Relaxed structures: La0.5Y0.5ScO3/PbSnO3 on BaTiO3(001)

Each layer is strained to the substrate's lattice, and an alloy is one ordered cell. In a superlattice, the layers' middles were held while the interfaces relaxed.

Bulk La0.5Y0.5ScO3, strained in its (001) plane, started from a⁻a⁻c⁻ tilts (La0.5Y0.5ScO3), relaxed in r2SCAN:
{"group": "Pmma", "cell": {"a": 8.096, "b": 5.649, "c": 5.649}, "sites": [["La", "2e", 0.25, 0, 0.5163], ["O", "2e", 0.25, 0, 0.108], ["O", "2f", 0.25, 0.5, 0.3648], ["O", "8l", 0.0698, 0.2553, 0.754], ["Sc", "2a", 0, 0, 0], ["Sc", "2d", 0, 0.5, 0.5], ["Y", "2f", 0.25, 0.5, 0.9667]]}

A superlattice of the two layers (5 La, 72 O, 13 Pb, 11 Sc, 13 Sn and 6 Y atoms), relaxed in r2SCAN:
120
Lattice="5.649 0 0 0 5.649 0 0 -0.212 49.1466" pbc="T T T"
Sn 2.763 2.834 0.002
O 4.002 1.263 0.446
O 4.452 3.974 0.461
O 0.488 0.272 2.015
Y 5.56 2.503 1.973
O 2.156 2.965 2.024
La 2.841 5.429 2.01
O 4.543 3.916 3.473
O 3.959 1.14 3.588
Sc 5.633 -0.011 4.014
Sc 2.847 2.835 4.03
O 1.691 4.514 4.433
O 1.108 1.726 4.517
La 2.77 0.262 6.017
O 3.54 2.665 6.019
Y 0.097 3.105 6.015
O 5.088 5.322 6.018
O 1.106 1.727 7.5
O 1.684 4.509 7.586
Sc 0 0 8.021
Sc 2.825 2.825 8.021
O 3.965 1.14 8.456
O 4.543 3.922 8.541
O 0.557 0.319 10.026
Y 5.559 2.539 10.026
O 2.114 2.985 10.026
La 2.875 5.388 10.026
O 4.543 3.922 11.511
O 3.965 1.14 11.596
Sc 0 0 12.031
Sc 2.825 2.825 12.031
O 1.684 4.509 12.466
O 1.106 1.727 12.552
La 2.774 0.261 14.036
O 3.535 2.664 14.036
Y 0.09 3.11 14.036
O 5.092 5.33 14.036
O 1.109 1.721 15.508
O 1.676 4.507 15.614
Sc 5.643 0.011 16.052
Sc 2.818 2.821 16.054
O 3.944 1.127 16.466
O 4.531 3.928 16.618
O 0.549 0.335 18.061
Y 5.543 2.562 18.129
O 2.113 2.983 18.062
La 2.866 5.385 18.058
O 3.974 1.197 19.573
O 4.516 3.953 19.657
Sc 5.643 0.05 20.059
Sc 2.772 2.799 20.073
O 1.635 4.501 20.433
O 0.987 1.827 20.523
Pb 2.769 0.122 22.017
Y 0.037 3.167 22.023
O 3.445 2.802 22.123
O 5.238 5.417 22.123
O 1.084 1.737 23.738
O 1.563 4.389 23.726
Sn 5.617 0.037 24.122
Sn 2.853 2.822 24.099
O 4.508 3.98 24.382
O 3.981 1.176 24.482
O 0.319 -0.042 26.189
Pb 0.015 2.811 26.185
O 2.519 2.856 26.188
Pb 2.815 -0.055 26.28
O 4.473 1.596 28.134
O 4 4.43 28.17
Sn 0.019 -0.048 28.289
Sn 2.812 2.776 28.283
O 1.695 1.088 28.416
O 1.154 3.929 28.465
Pb 2.889 -0.038 30.393
O 5.423 -0.016 30.382
O 3.055 2.707 30.382
Pb 5.583 2.738 30.395
O 1.135 1.606 32.373
O 1.689 4.431 32.373
Sn 0 -0.082 32.476
Sn 2.825 2.743 32.476
O 3.96 1.055 32.579
O 4.514 3.88 32.579
O 0.221 -0.098 34.56
Pb 2.762 -0.098 34.56
Pb 0.063 2.727 34.56
O 2.604 2.727 34.56
O 4.514 1.574 36.541
O 3.96 4.398 36.541
Sn 0 -0.114 36.644
Sn 2.825 2.71 36.644
O 1.689 1.023 36.746
O 1.135 3.847 36.746
Pb 2.887 -0.13 38.728
O 5.428 -0.13 38.728
O 3.045 2.694 38.728
Pb 5.586 2.694 38.728
O 1.135 1.543 40.728
O 1.686 4.368 40.674
Sn 0 -0.142 40.811
Sn 2.823 2.681 40.81
O 3.963 0.997 40.921
O 4.515 3.816 40.892
Pb 0.059 2.712 42.876
O 2.599 2.766 42.887
O 0.213 5.391 42.895
Pb 2.759 5.458 42.898
O 4.49 1.514 44.773
O 3.935 4.351 44.888
Sn 5.627 -0.172 44.978
Sn 2.826 2.654 44.973
O 1.666 0.987 45.061
O 1.163 3.821 45.138
Pb 2.844 -0.176 46.981
O 5.372 -0.022 47.024
O 3.092 2.542 47.074
Pb 5.6 2.516 47.062
O 1.753 4.378 48.934
O 1.048 1.578 48.983
Sc 0.029 5.413 49.114
